Relaxed structures: amorphous SiO2/HfO2 with an oxide layer of 50% Sc and 50% Ti

Each slab has the added oxide between SiO2 below and HfO2 above. Learned potentials melted, quenched and relaxed it. DFT then relaxed only its middle, for up to 12 steps.

A slab (Hf24O110Sc4Si24Ti4), relaxed in r2SCAN:
166
Lattice="10.5 0 0 0 10.5 0 0 0 29" pbc="T T F"
O 8.519 3.264 5.427
O 7.074 5.351 5.356
O 4.987 6.878 5.516
O 9.658 9.838 5.548
O 0.181 1.954 5.696
O 0.359 4.674 5.708
O 10.15 7.222 5.719
O 5.812 2.971 5.795
O 3.707 4.437 5.831
O 2.232 6.563 5.786
O 7.643 7.976 5.797
Si 7.146 3.866 6.025
Si 6.57 6.749 6.007
Si 9.993 3.36 6.119
Si 3.713 6.039 6.179
Si 9.18 8.419 6.224
Si 0.029 0.477 6.347
Si 0.732 6.16 6.288
O 3.584 1.677 6.439
Si 4.358 3.107 6.528
O 1.559 10.446 6.556
Si 2.772 0.63 7.398
O 7.267 3.893 7.65
O 6.54 6.491 7.595
O 9.819 3.483 7.73
O 9.779 0.637 7.792
O 3.912 6.239 7.783
O 9.44 8.628 7.843
O 0.684 6.24 7.918
O 3.672 9.899 7.999
O 4.418 3.445 8.099
O 2.139 1.494 8.626
Si 8.556 4.02 8.604
Si 5.299 6.483 8.607
O 8.817 5.601 8.927
Si 9.726 9.904 8.868
O 5.232 7.985 9.214
Si 10.275 6.234 9.303
Si 4.227 9.24 9.376
Si 4.559 3.852 9.642
O 0.68 10.092 9.638
O 5.454 5.238 9.668
O 8.428 3.141 9.948
Si 1.392 1.022 9.99
O 10.021 7.625 10.099
O 8.648 9.817 10.052
O 5.001 10.443 10.149
O 3.015 8.737 10.322
O 3.193 4.202 10.431
O 5.036 2.513 10.452
O 0.42 5.352 10.518
O 0.213 1.966 10.572
O 2.674 1.054 10.988
Si 4.306 1.154 10.985
Si 9.016 8.515 11.019
Si 9.348 2.601 11.166
O 7.654 7.86 11.481
O 3.098 6.492 11.616
Si 3.195 8.089 11.804
Si 3.112 4.913 11.89
O 8.451 1.623 12.089
Si 0.265 4.997 12.11
O 9.705 3.783 12.208
O 9.84 9.056 12.301
O 4.638 0.885 12.531
O 4.585 8.468 12.499
O 1.721 4.486 12.587
O 1.953 8.551 12.741
Sc 6.477 8.773 12.722
O 4.313 4.516 12.901
O 10.27 6.121 13.176
Si 0.604 9.236 13.282
O 0.823 0.327 13.498
O 7.031 0.112 13.607
Si 7.888 1.499 13.597
O 6.636 2.489 14.031
Ti 5.278 0.849 14.18
Hf 5.227 3.959 14.521
O 6.904 8.082 14.463
O 9.016 1.558 14.738
O 0.295 8.471 14.71
Ti 0.361 1.394 14.906
O 4.25 2.163 14.923
Ti 10.236 6.718 14.923
O 1.253 2.89 15.085
O 6.306 5.448 15.101
O 4.805 10.093 15.335
O 8.685 6.581 15.724
Ti 6.771 7.05 15.83
O 1.173 6.008 15.949
Sc 2.955 7.199 16.118
O 1.368 0.585 16.219
O 4.074 4.292 16.194
Sc 2.778 2.321 16.262
O 4.819 7.609 16.265
Hf 4.889 9.583 17.251
O 6.848 8.55 17.408
O 2.713 8.733 17.374
O 3.473 0.804 17.675
O 6.537 3.485 17.689
O 6.449 0.537 17.776
O 9.764 0.799 17.788
Hf 1.12 5.026 17.837
O 6.563 6.01 17.802
O 3.03 6.095 17.825
O 9.99 8.83 17.758
O 9.896 6.084 17.947
Hf 1.098 10.048 17.946
Hf 4.928 4.744 17.974
O 2.327 3.304 18.069
O 10.179 3.606 18.113
Hf 8.211 9.952 18.128
Sc 8.274 4.698 18.257
O 4.76 8.532 19.116
Hf 6.423 2.056 19.212
Hf 3.192 1.901 19.338
Hf 9.801 2.073 19.318
Hf 6.51 7.37 19.301
Hf 3.024 7.465 19.342
Hf 9.982 7.451 19.345
O 4.69 3.284 19.356
O 1.305 8.582 19.521
O 1.243 0.937 19.597
O 8.145 3.201 19.603
O 8.207 8.565 19.606
O 1.278 5.952 19.715
O 8.182 0.716 19.775
O 4.772 6.04 19.758
O 8.197 6.033 19.827
O 4.809 0.801 19.889
O 2.991 1.927 21.439
O 6.496 1.924 21.439
O 9.993 1.927 21.442
O 2.99 7.178 21.441
O 6.495 7.174 21.436
O 9.996 7.175 21.436
O 2.994 4.648 21.636
O 6.494 4.647 21.629
O 9.995 4.647 21.638
O 2.993 9.9 21.638
O 6.495 9.896 21.632
O 9.993 9.898 21.633
Hf 1.242 0.514 21.925
Hf 4.744 0.512 21.922
Hf 8.244 0.513 21.923
Hf 1.244 5.763 21.925
Hf 4.744 5.762 21.921
Hf 8.245 5.761 21.919
Hf 2.994 3.175 23.025
Hf 6.494 3.176 23.022
Hf 9.993 3.176 23.029
Hf 2.993 8.426 23.026
Hf 6.494 8.424 23.022
Hf 9.993 8.425 23.023
O 1.243 1.881 23.4
O 4.743 1.879 23.394
O 8.244 1.881 23.399
O 4.745 4.321 23.448
O 8.24 4.324 23.449
O 1.242 7.131 23.399
O 4.746 7.128 23.395
O 8.245 7.13 23.392
O 4.745 9.571 23.449
O 8.242 9.572 23.45
O 1.244 4.324 23.452
O 1.241 9.573 23.45

A slab (Hf24O110Sc4Si24Ti4), relaxed in r2SCAN:
166
Lattice="10.5 0 0 0 10.5 0 0 0 29" pbc="T T F"
O 1.726 0.815 5.353
O 8.563 4.352 5.407
O 8.873 7.211 5.486
O 9.904 9.843 5.474
O 4.494 1.259 5.552
O 7.326 1.817 5.677
O 9.898 2.016 5.711
O 2.766 3.223 5.734
Si 0.227 0.651 6.015
Si 2.967 1.622 6.045
O 5.592 3.574 5.958
O 6.58 5.995 6.015
Si 8.563 2.838 6.092
Si 8.208 5.837 6.063
Si 5.797 2.002 6.22
O 1.761 5.754 6.239
Si 9.53 8.482 6.302
Si 2.728 4.519 6.688
Si 5.654 4.928 6.824
O 4.114 5.325 6.949
O 0.451 7.987 6.856
Si 1.43 6.865 7.39
O 8.553 8.902 7.515
O 0.432 0.506 7.631
O 2.876 1.287 7.639
O 8.64 5.703 7.633
O 8.455 3.114 7.706
O 5.712 1.647 7.791
O 2.737 7.598 8.02
O 2.188 3.916 8.103
O 4.394 9.574 8.214
O 6.353 4.644 8.27
Si 7.969 4.474 8.48
Si 1.719 0.686 8.614
O 0.811 6.047 8.642
Si 5.311 0.353 8.735
O 6.681 10.021 8.933
Si 3.23 8.764 8.978
Si 8.082 9.222 9.013
O 1.981 9.748 9.222
Si 1.747 4.871 9.345
O 7.805 7.865 9.844
O 1.58 1.648 9.877
O 9.008 10.28 9.873
O 4.482 0.947 9.978
O 8.409 4.556 10.028
O 3.159 5.294 10.064
O 0.79 4.038 10.347
O 5.638 6.425 10.332
O 7.318 1.901 10.356
O 3.486 8.208 10.493
O 5.246 3.689 10.606
Si 4.633 5.213 10.765
Si 8.525 0.935 10.925
Si 0.762 2.537 10.937
Si 6.84 7.313 11.036
O 9.808 1.917 11.223
Si 6.341 2.739 11.37
Si 8.32 4.825 11.645
Sc 3.621 1.245 11.701
O 7.707 6.278 11.92
Si 3.186 8.874 11.941
O 6.405 8.49 12.051
O 1.766 2.383 12.217
O 7.333 3.685 12.25
O 1.894 9.831 12.16
O 4.38 9.956 12.17
O 7.908 0.291 12.283
O 5.549 1.685 12.332
O 4.513 5.358 12.369
O 9.71 4.779 12.469
Ti 6.185 10.199 12.773
O 1.737 5.298 12.879
O 0.016 7.337 13.053
O 3.044 7.819 13.148
Si 0.242 5.753 13.29
Ti 3.293 5.983 13.515
Hf 0.863 8.97 13.846
Ti 1.615 1.858 14.049
O 3.351 1.172 14.081
O 0.514 0.463 14.343
O 5.643 10.285 14.494
O 0.092 5.537 14.889
O 1.102 3.106 15.08
O 3.807 5.364 15.05
O 9.573 9.07 15.151
Si 4.41 0.607 15.287
O 1.639 8.363 15.463
O 9.199 1.977 15.749
O 5.026 1.971 15.857
Ti 9.818 0.254 16.026
Hf 9.798 3.904 16.035
Sc 9.815 7.173 16.001
Sc 4.607 3.864 16.11
O 8.464 5.536 16.084
O 3.555 10.197 16.313
O 0.691 0.013 17.28
Hf 2.274 8.974 17.39
O 8.652 0.084 17.473
O 3.349 4.038 17.547
O 5.994 4.072 17.539
O 0.531 4.207 17.555
O 0.706 7.152 17.556
O 3.277 7.188 17.629
O 8.661 7.539 17.629
O 8.533 3.673 17.727
O 6.166 7.353 17.749
O 6.165 0.23 17.822
Hf 7.465 5.61 17.945
Sc 7.404 1.94 17.999
Hf 2.142 5.557 18.107
Hf 7.344 9.069 18.211
O 3.652 9.269 18.935
Hf 10.192 0.304 19.206
O 3.705 2.041 19.217
Hf 4.703 3.792 19.228
Hf 4.723 7.317 19.182
Hf 4.761 0.433 19.271
Hf 9.983 3.653 19.27
O 8.912 5.598 19.338
Hf 10.032 7.381 19.261
O 8.856 1.861 19.355
O 3.6 5.566 19.547
O 0.944 9.036 19.528
O 6.2 2.183 19.638
O 8.854 9.128 19.575
O 0.794 2.051 19.667
O 0.917 5.599 19.717
O 6.15 5.588 19.659
O 6.084 8.999 19.763
O 4.999 0.322 21.339
O 10.25 0.32 21.333
O 5.003 3.821 21.338
O 10.253 3.821 21.332
O 5 7.323 21.338
O 10.251 7.322 21.333
O 2.278 0.322 21.532
O 7.528 0.323 21.536
O 2.282 3.822 21.532
O 7.53 3.822 21.535
O 2.28 7.321 21.532
O 7.528 7.325 21.536
Hf 1.167 2.072 21.816
Hf 6.417 2.073 21.824
Hf 1.169 5.57 21.817
Hf 6.418 5.572 21.822
Hf 1.166 9.071 21.817
Hf 6.415 9.073 21.825
Hf 3.75 0.321 22.923
Hf 9.004 0.321 22.92
Hf 3.753 3.82 22.922
Hf 9.005 3.821 22.92
Hf 3.751 7.32 22.922
Hf 9.004 7.322 22.919
O 2.606 2.072 23.345
O 5.048 2.071 23.295
O 7.859 2.073 23.348
O 10.299 2.072 23.288
O 2.607 5.572 23.346
O 5.048 5.571 23.292
O 7.86 5.574 23.347
O 10.3 5.569 23.287
O 2.606 9.072 23.344
O 5.047 9.072 23.297
O 7.859 9.074 23.349
O 10.299 9.072 23.29

A slab (Hf24O110Sc4Si24Ti4), relaxed in r2SCAN:
166
Lattice="10.5 0 0 0 10.5 0 0 0 29" pbc="T T F"
O 9.453 1.031 5.47
O 2.692 1.472 5.483
O 0.976 9.902 5.462
O 3.265 4.152 5.705
O 4.354 6.725 5.728
O 9.105 8.671 5.669
O 3.424 9.337 5.655
O 8.498 3.562 5.852
Si 9.963 10.041 5.982
O 0.69 3.065 6.101
O 5.934 4.643 6.14
Si 2.359 10.477 6.077
Si 2.338 2.895 6.233
O 8.193 6.123 6.196
Si 9.647 2.476 6.265
Si 4.397 5.188 6.343
Si 4.208 8.184 6.475
Si 7.524 4.675 6.58
Si 8.807 7.499 6.802
O 5.645 8.907 6.754
O 9.979 10.101 7.604
O 2.252 0.192 7.709
O 10.143 7.243 7.665
O 9.347 2.107 7.828
O 2.799 2.696 7.789
O 3.351 7.867 7.828
O 3.961 5.355 7.912
O 7.769 8.031 7.909
Si 6.704 9.219 7.939
O 7.481 0.161 7.956
O 7.533 4.379 8.167
Si 9.003 0.622 8.385
Si 2.952 1.328 8.654
Si 3.072 6.487 8.664
O 1.5 6.109 8.797
O 4.458 0.77 8.918
Si 0.229 7.043 9.147
O 5.985 9.291 9.41
Si 7.053 4.623 9.644
O 0.502 8.511 9.781
O 9.391 0.224 9.928
O 2.179 1.586 10.063
O 7.312 6.206 10.113
Si 5.319 0.092 10.158
O 5.584 4.519 10.245
O 9.849 6.22 10.247
O 3.571 6.469 10.206
O 7.949 3.515 10.459
O 6.354 1.3 10.599
Si 10.003 9.408 10.725
O 2.204 4.147 10.777
Si 8.553 6.791 11.068
O 8.736 8.411 11.09
Si 1.983 2.615 11.297
Si 2.927 5.468 11.318
Si 7.242 2.385 11.389
O 4.575 10.102 11.5
O 0.506 2.445 11.938
Sc 6.107 5.538 11.938
O 8.421 1.567 12.122
O 0.33 9.783 12.06
O 1.998 6.414 12.273
O 3.12 2.4 12.434
O 6.338 3.323 12.433
O 7.979 6.179 12.439
O 4.107 5.237 12.458
Si 9.747 2.091 12.884
Ti 4.742 2.749 13.247
O 5.229 7.461 13.329
Ti 3.258 6.864 13.512
Sc 4.404 9.91 13.457
O 2.738 8.632 13.62
O 9.182 3.414 13.662
O 5.222 1.197 13.788
O 10.137 0.934 13.966
Hf 0.934 9.674 13.959
O 0.039 7.922 14.358
O 7.709 7.918 14.61
O 2.738 0.341 14.75
Si 6.099 7.72 14.729
O 4.699 3.741 14.806
O 2.819 5.959 15.012
Si 9.015 3.761 15.239
O 5.551 9.214 15.208
Ti 9.223 7.216 15.314
O 9.104 5.364 15.435
O 5.796 6.456 15.677
Ti 3.444 4.479 15.848
Sc 9.351 0.974 15.908
O 2.544 2.795 15.944
O 7.744 2.914 15.933
O 10.281 2.957 15.885
Si 3.107 1.248 16.022
O 0.346 10.062 15.96
O 4.618 1.181 16.642
O 7.947 10.316 16.683
O 9.739 7.532 17.139
Hf 6.007 9.84 17.216
O 4.656 4.557 17.281
O 2.241 0.88 17.432
Hf 6.222 3.007 17.386
O 4.6 8.107 17.446
Sc 0.917 2.933 17.519
O 2.129 4.815 17.454
O 7.1 8.039 17.583
O 7.159 4.771 17.684
Hf 5.865 6.461 17.704
O 1.801 8.089 17.764
O 10.033 1.355 17.932
Hf 0.796 9.861 17.88
O 6.589 1.212 18.119
Hf 0.692 6.278 18.071
O 10.195 4.404 18.157
Hf 8.518 8.069 19.016
Hf 3.428 8.174 19.026
O 4.626 10.001 18.96
Hf 8.367 0.898 19.072
Hf 3.553 1.141 19.138
O 4.666 2.852 19.054
Hf 3.426 4.553 19.085
O 9.777 9.658 19.115
Hf 8.528 4.781 19.157
O 4.489 6.306 19.23
O 2.075 2.852 19.455
O 7.708 2.905 19.456
O 9.792 6.494 19.475
O 2.019 6.292 19.593
O 7.243 6.411 19.568
O 7.314 9.742 19.589
O 2.116 9.96 19.561
O 3.244 1.111 21.206
O 8.495 1.111 21.207
O 3.244 4.605 21.204
O 8.493 4.607 21.209
O 3.242 8.11 21.201
O 8.492 8.109 21.206
O 0.716 1.114 21.402
O 5.966 1.106 21.395
O 0.714 4.609 21.4
O 5.965 4.603 21.4
O 0.714 8.11 21.402
O 5.964 8.105 21.398
Hf 1.833 2.862 21.69
Hf 7.084 2.855 21.689
Hf 1.828 6.359 21.685
Hf 7.079 6.355 21.689
Hf 1.83 9.861 21.688
Hf 7.081 9.857 21.688
Hf 4.498 1.105 22.789
Hf 9.747 1.11 22.793
Hf 4.495 4.603 22.79
Hf 9.746 4.608 22.793
Hf 4.493 8.104 22.787
Hf 9.743 8.108 22.792
O 0.395 2.861 23.218
O 3.203 2.859 23.165
O 5.645 2.852 23.214
O 8.452 2.859 23.165
O 0.391 6.358 23.214
O 3.199 6.36 23.157
O 5.64 6.353 23.213
O 8.448 6.362 23.164
O 0.391 9.861 23.213
O 3.2 9.856 23.161
O 5.642 9.855 23.211
O 8.45 9.859 23.164

A slab (Hf24O110Sc4Si24Ti4), relaxed in r2SCAN:
166
Lattice="10.5 0 0 0 10.5 0 0 0 29" pbc="T T F"
O 9.097 1.572 5.245
O 8.231 4.339 5.334
O 7.171 6.848 5.335
O 8.261 9.441 5.391
O 0.413 10.182 5.634
Si 9.341 0.075 5.896
Si 8.939 3.014 6.037
O 5.529 4.785 6.006
Si 7.1 5.345 6.016
Si 7.196 8.347 6.023
O 5.653 8.899 6.041
O 3.192 10.084 5.986
O 5.599 0.946 6.219
O 10.487 3.394 6.548
O 2.897 3.779 6.458
Si 4.717 10.113 6.606
Si 1.708 10.411 6.618
O 1.726 1.472 7.057
O 7.702 2.66 7.061
Si 1.526 3.075 7.122
Si 4.393 4.19 7.064
Si 6.295 1.896 7.358
O 9.164 0.213 7.514
O 7.541 5.536 7.575
O 7.702 8.119 7.552
O 5.116 2.912 7.76
O 1.435 9.415 7.874
O 4.487 10.1 8.215
O 4.138 5.215 8.297
O 6.744 0.899 8.549
Si 7.386 6.855 8.519
O 1.603 3.578 8.655
Si 8.28 0.438 8.834
O 5.848 6.997 9.018
O 8.696 6.781 9.376
Si 1.554 9.202 9.459
Si 4.751 5.938 9.605
O 1.177 7.655 9.839
O 8.52 9.578 9.809
Si 4.14 10.363 9.754
O 8.722 1.622 9.943
O 3.309 1.248 10.043
O 0.869 0.067 10.057
Si 1.069 4.019 10.125
O 3.034 9.255 10.1
O 10.115 4.765 10.262
O 3.718 6.907 10.335
O 5.445 10.095 10.628
O 5.244 4.867 10.695
Si 9.181 6.026 10.68
Si 1.845 1.157 10.814
O 1.995 5.173 10.754
Si 2.197 6.786 10.823
O 1.179 2.63 10.954
O 6.944 3.104 11.325
Si 8.862 8.917 11.291
Si 8.128 2.005 11.437
O 7.943 5.535 11.544
O 9.577 7.404 11.539
O 7.308 8.582 11.894
Si 6.361 9.957 11.928
O 7.33 0.714 12.047
Si 5.788 4.017 11.961
O 2.103 0.535 12.276
O 1.967 7.304 12.318
O 9.602 9.868 12.313
O 9.186 2.511 12.547
O 4.636 3.037 12.613
O 6.142 5.038 13.238
O 5.429 9.882 13.22
Hf 7.817 6.382 13.334
Ti 1.94 0.387 14.034
Ti 2.263 7.86 14.021
O 8.959 4.961 14.13
O 4.139 7.321 14.073
Si 4.244 2.753 14.179
O 0.957 9.171 14.27
Sc 9.613 9.91 14.281
Hf 9.736 2.935 14.429
O 9.104 7.627 14.384
O 0.284 1.157 14.461
O 3.036 1.745 14.485
Ti 4.966 8.915 14.645
O 3.241 9.514 14.621
O 3.692 4.175 14.771
Sc 5.007 5.75 14.881
O 6.566 7.199 14.922
O 5.539 2.205 14.972
O 7.601 9.883 14.993
O 1.725 6.566 15.096
Sc 10.322 6.029 15.191
O 0.676 4.106 15.423
O 8.376 2.166 15.551
Hf 6.8 1.022 15.889
Hf 8.049 8.187 16.177
O 5.301 9.747 16.245
Ti 2.438 4.545 16.346
O 9.503 9.526 16.626
O 4.268 5.748 16.685
O 9.377 6.729 16.806
O 2.665 3.437 17.629
O 1.736 5.672 17.697
O 6.53 0.882 17.848
O 6.847 8.105 17.876
O 0.1 1.651 18.002
O 6.95 5.009 18.017
O 1.004 8.354 18.155
Hf 5.149 9.701 18.313
Hf 10.45 10.176 18.35
Hf 5.311 6.112 18.398
Hf 0.063 6.534 18.435
O 9.96 4.464 18.539
O 4.268 7.87 18.809
O 3.38 10.197 18.84
Si 10.332 2.904 18.977
O 8.805 9.906 19.346
Hf 2.348 4.646 19.469
O 4.204 4.964 19.464
Hf 2.436 8.58 19.622
Sc 7.357 1.305 19.717
O 8.902 2.649 19.698
Hf 7.882 4.575 19.653
O 9.024 6.692 19.693
Hf 7.714 8.207 19.765
O 1.072 3.1 20.029
O 6.513 3.079 20.123
O 1.429 6.484 20.065
O 6.473 6.513 20.141
O 1.009 9.931 20.111
O 6.271 9.871 20.059
O 2.362 1.248 21.77
O 7.614 1.256 21.777
O 7.614 4.746 21.777
O 2.364 4.752 21.771
O 2.363 8.25 21.775
O 7.613 8.251 21.776
O 5.086 1.252 21.966
O 10.335 1.25 21.966
O 5.086 4.75 21.97
O 10.336 4.752 21.968
O 5.087 8.25 21.971
O 10.335 8.251 21.969
Hf 0.95 3.001 22.252
Hf 6.203 3.001 22.262
Hf 0.951 6.502 22.258
Hf 6.2 6.5 22.26
Hf 0.951 10.001 22.256
Hf 6.2 10.002 22.257
Hf 3.614 1.249 23.355
Hf 8.866 1.25 23.36
Hf 3.614 4.748 23.358
Hf 8.866 4.749 23.361
Hf 3.615 8.249 23.359
Hf 8.865 8.25 23.36
O 2.32 3.001 23.725
O 7.571 3.003 23.74
O 2.32 6.501 23.733
O 7.571 6.502 23.733
O 2.32 10.005 23.73
O 7.571 10.004 23.73
O 4.761 2.998 23.784
O 10.014 2.999 23.781
O 4.762 6.499 23.784
O 10.012 6.5 23.784
O 4.761 10 23.781
O 10.012 10.001 23.784

A slab (Hf24O110Sc4Si24Ti4), relaxed in r2SCAN:
166
Lattice="10.5 0 0 0 10.5 0 0 0 29" pbc="T T F"
O 8.393 4.509 5.189
O 8.244 7.063 5.179
O 7.973 9.884 5.264
O 0.347 5.81 5.401
O 7.394 2.097 5.531
O 5.726 4.216 5.664
O 3.001 4.612 5.693
Si 9.213 5.822 5.716
O 9.852 1.128 5.867
Si 8.248 0.815 6.04
Si 7.237 3.66 5.968
Si 8.273 8.459 6.021
O 0.649 3.451 6.111
Si 1.443 4.853 6.204
O 4.195 2.248 6.301
Si 4.308 3.884 6.388
O 9.821 8.393 6.457
Si 0.405 1.994 6.748
O 1.873 1.411 6.998
O 9.158 5.789 7.343
O 1.326 9.439 7.267
Si 3.43 1.327 7.388
O 7.431 8.527 7.436
O 3.8 10.243 7.493
O 7.784 0.582 7.594
O 7.485 3.846 7.581
O 1.698 5.361 7.734
Si 0.031 8.687 7.86
O 4.382 4.26 7.991
O 10.147 2.132 8.143
O 3.086 7.684 8.055
Si 2.68 9.255 8.115
Si 8.338 4.94 8.439
Si 7.905 9.722 8.475
Si 1.965 6.646 8.674
O 0.535 7.417 8.73
O 9.495 9.501 8.804
O 3.798 1.893 8.86
Si 3.443 3.485 9.185
O 1.771 3.356 9.339
O 9.595 4.295 9.337
Si 0.137 3.038 9.401
O 7.377 5.675 9.49
O 2.768 9.416 9.791
O 7.214 10.124 9.833
O 1.936 5.947 10.13
O 4.016 4.279 10.483
O 10.303 2.113 10.684
O 3.985 7.172 10.66
Si 3.745 8.763 10.96
O 5.172 9.451 11.025
Si 7.348 6.049 11.086
Si 6.442 10.402 11.218
Si 4.258 5.684 11.323
O 7.933 7.518 11.258
O 5.839 1.427 11.462
O 0.596 7.929 11.496
O 5.84 5.75 11.663
Ti 1.393 6.451 11.758
O 8.295 4.974 11.879
Sc 9.24 8.711 12.109
Si 10.496 1.773 12.255
O 7.482 10.041 12.408
O 0.435 4.962 12.524
O 3.091 5.608 12.509
O 3.198 8.845 12.497
O 1.5 2.184 12.626
O 9.916 0.35 12.757
Si 9.389 4.485 12.91
Si 5.219 1.765 12.952
O 9.393 2.832 13.017
O 3.986 0.753 13.178
O 4.538 3.254 13.361
Sc 2.125 3.795 13.432
O 9.625 7.492 13.589
Si 3.679 9.779 13.781
O 6.449 1.621 13.946
Sc 8.154 0.764 13.995
O 9.097 4.986 14.435
O 4.998 9.339 14.628
O 2.39 9.818 14.742
Si 4.745 3.844 14.939
O 0.734 3.426 14.973
O 3.186 4.32 15.215
O 5.848 4.993 15.166
Ti 9.775 6.843 15.223
O 7.848 9.96 15.52
O 8.269 2.193 15.727
Ti 9.427 3.56 15.735
O 0.168 8.445 15.848
O 5.017 2.615 15.953
O 8.248 7.268 16.035
O 0.405 5.713 16.421
Hf 5.845 9.672 16.415
Hf 1.883 9.686 16.605
Hf 1.736 4.048 16.669
Ti 9.242 9.332 16.735
O 0.029 0.271 16.814
Hf 6.659 6.105 16.759
O 8.122 4.413 16.872
O 5.678 7.827 17.04
O 3.908 10.308 16.985
Hf 6.659 2.881 17.085
O 10.34 3.276 17.393
O 2.389 8.03 17.537
O 2.331 2.374 17.701
O 5.587 4.58 17.782
O 6.018 0.993 17.859
O 7.612 9.533 17.979
O 2.46 5.181 18.176
Sc 0.805 6.827 18.23
O 9.764 8.227 18.18
Hf 0.515 1.517 18.445
O 7.648 6.125 18.528
O 1.983 0.086 18.741
Hf 3.889 1.03 18.661
O 7.748 2.637 18.836
Hf 8.992 4.346 19.052
Hf 4.094 4.742 19.176
Hf 8.038 7.942 19.312
O 9.615 0.259 19.36
Hf 7.503 0.644 19.422
Hf 3.372 8.223 19.353
O 4.59 2.791 19.539
O 10.06 5.936 19.578
O 4.591 6.647 19.577
O 4.502 9.938 19.73
O 0.002 2.906 19.788
O 1.657 7.382 19.973
O 7.303 9.585 20.56
O 6.998 7.084 20.829
O 9.327 8.231 20.894
O 8.633 4.185 21.056
O 3.558 4.675 21.25
Hf 9.983 10.205 21.324
O 3.575 1.296 21.41
O 6.189 1.294 21.359
O 8.896 1.398 21.387
O 6.086 4.74 21.369
O 3.625 8.145 21.374
O 0.804 4.768 21.593
Hf 0.134 6.764 21.575
Hf 5.065 3.022 21.745
Hf 5.171 6.555 21.776
O 0.876 1.109 21.917
Hf 10.233 2.966 21.852
O 0.897 8.713 22.123
Hf 4.972 10.235 22.088
Hf 7.747 7.977 22.447
O 5.771 8.503 22.577
Hf 7.658 4.668 22.771
O 9.05 6.401 22.783
Hf 7.526 1.355 22.924
Hf 2.352 4.771 22.895
O 8.486 9.876 22.886
Hf 2.592 8.117 23.032
Hf 2.451 1.491 23.056
O 3.698 3.092 23.286
O 6.419 3.107 23.254
O 6.62 6.343 23.273
O 3.777 6.383 23.294
O 1.322 6.526 23.337
O 8.894 3.025 23.405
O 1.221 3.101 23.458
O 3.153 10.072 23.481
O 5.909 0.412 23.663
